Relaxed surfaces of Cr2SiO4 (Fddd)

Miller indices refer to the conventional cell with roughly a = 5.7 Å, b = 9.6 Å, c = 11.1 Å. A slab's termination, or an adsorbate's site, needn't be the most stable one. Unless it was free, the lattice is the bulk crystal's, which may come from another functional.

A (010) slab (12 Cr, 24 O and 6 Si atoms), relaxed in r2SCAN:
42
Lattice="5.6871 0 0 -2.8436 5.5556 0 0 0 28.5502" pbc="T T F"
O 1.585 3.154 7.337
O -0.163 5.179 7.337
Cr 2.133 1.389 7.693
Si 0.711 4.167 8.197
O -0.291 3.339 9.249
O 1.713 4.994 9.249
Cr -0.711 1.389 9.384
Cr -2.133 4.167 9.404
O 1.166 0.598 9.581
O 3.099 2.18 9.581
Si 2.133 1.389 10.652
O 3.092 0.544 11.649
O 1.174 2.234 11.649
Cr 0.711 4.167 11.702
Cr -0.711 1.389 11.999
O -1.17 3.309 12.081
O 2.592 5.024 12.081
Si -2.133 4.167 13.075
O 2.588 3.328 14.09
O -1.166 5.005 14.09
Cr 2.133 1.389 14.2
Cr 0.711 4.167 14.35
O 4.009 0.55 14.46
O 0.256 2.227 14.46
Si -0.711 1.389 15.475
O 0.251 0.531 16.469
O 4.014 2.247 16.469
Cr -2.133 4.167 16.552
Cr 2.133 1.389 16.848
O 1.67 3.321 16.902
O -0.248 5.012 16.902
Si 0.711 4.167 17.899
O -0.255 3.375 18.97
O 1.677 4.958 18.97
Cr -0.711 1.389 19.148
Cr -2.133 4.167 19.166
O 1.131 0.561 19.303
O 3.135 2.216 19.303
Si 2.133 1.389 20.355
Cr 0.711 4.167 20.858
O 3.006 0.376 21.214
O 1.259 2.402 21.214

A (001) slab (8 Cr, 16 O and 4 Si atoms), relaxed in r2SCAN:
28
Lattice="5.6871 0 0 -2.8436 4.8258 0 0 0 24.2995" pbc="T T F"
O 5.309 0.288 7.238
O 2.136 1.748 7.236
Si 0.762 1.223 7.977
Cr 3.162 3.322 8.036
Cr 3.422 0.298 8.144
O 0.019 2.354 8.823
O 1.496 0.002 8.89
O 3.112 2.529 9.876
O 1.193 4.605 10.003
Cr -0.68 2.209 10.668
Si 2.133 3.498 10.781
Cr -0.749 4.775 10.828
O 1.176 2.432 11.559
O -2.576 4.415 11.698
O -1.154 2.002 12.601
O 2.598 0.019 12.741
Si 3.554 1.085 13.518
Cr 0.673 2.362 13.471
Cr -2.102 4.622 13.632
O 2.615 2.192 14.296
O 4.534 0.116 14.423
O 0.075 2.415 15.409
O -1.403 4.767 15.476
Cr 2 2.711 16.156
Cr 4.583 0.909 16.264
Si -0.66 3.636 16.323
O 3.887 2.701 17.061
O 0.714 4.161 17.064

A (131) slab (16 Cr, 32 O and 8 Si atoms), relaxed in r2SCAN:
56
Lattice="6.241 0 0 -2.3542 8.9974 0 0 0 26.1429" pbc="T T F"
O 4.842 0.772 8.026
Cr 3.183 1.735 8.342
O 1.207 2.104 8.274
O -0.418 4.295 8.355
O -1.637 8.572 8.624
Si 0.039 1.069 8.765
O 3.332 3.653 8.765
Cr 1.382 4.052 8.783
Cr 2.968 7.504 8.933
Si 4.598 4.533 9.317
O 4.291 6.153 9.348
Cr -0.312 7.479 9.616
O 1.348 6.296 9.732
O 5.865 1.347 10.309
O 0.868 8.843 10.815
O 4.863 4.106 10.896
O 1.792 4.225 11.158
Cr 2.872 8.696 11.233
Si 1.566 5.832 11.323
Cr 0.18 2.948 11.551
O -1.465 8.235 11.57
Cr 3.33 3.079 11.776
Si 2.141 0.213 12.008
O 2.748 6.739 11.958
O 1.773 1.798 12.088
O 0.353 5.999 12.393
Cr -1.578 6.368 12.373
O 4.752 1.992 12.627
O 0.193 8.812 13.527
Cr 0.281 4.436 13.78
O 4.591 4.806 13.761
O 5.525 0.01 14.067
Si 5.157 1.594 14.146
O 2.196 4.065 14.197
Cr 1.614 7.725 14.378
O 0.167 2.57 14.585
Cr -1.477 7.857 14.603
Si 3.379 4.972 14.831
Cr 2.072 2.109 14.921
O 3.152 6.58 14.996
O 4.076 1.962 15.339
O 0.081 6.699 15.258
O 1.435 0.461 15.845
O 3.596 4.509 16.422
Cr 5.257 3.326 16.538
O 0.653 4.651 16.807
Si 0.345 6.271 16.837
Cr 1.977 3.301 17.22
Si 1.018 0.738 17.389
Cr 3.561 6.752 17.37
O 1.612 7.151 17.389
O 0.341 2.232 17.531
Cr 4.116 0.071 17.811
O -0.88 6.509 17.798
O 3.737 8.7 17.879
O 2.457 1.034 18.129
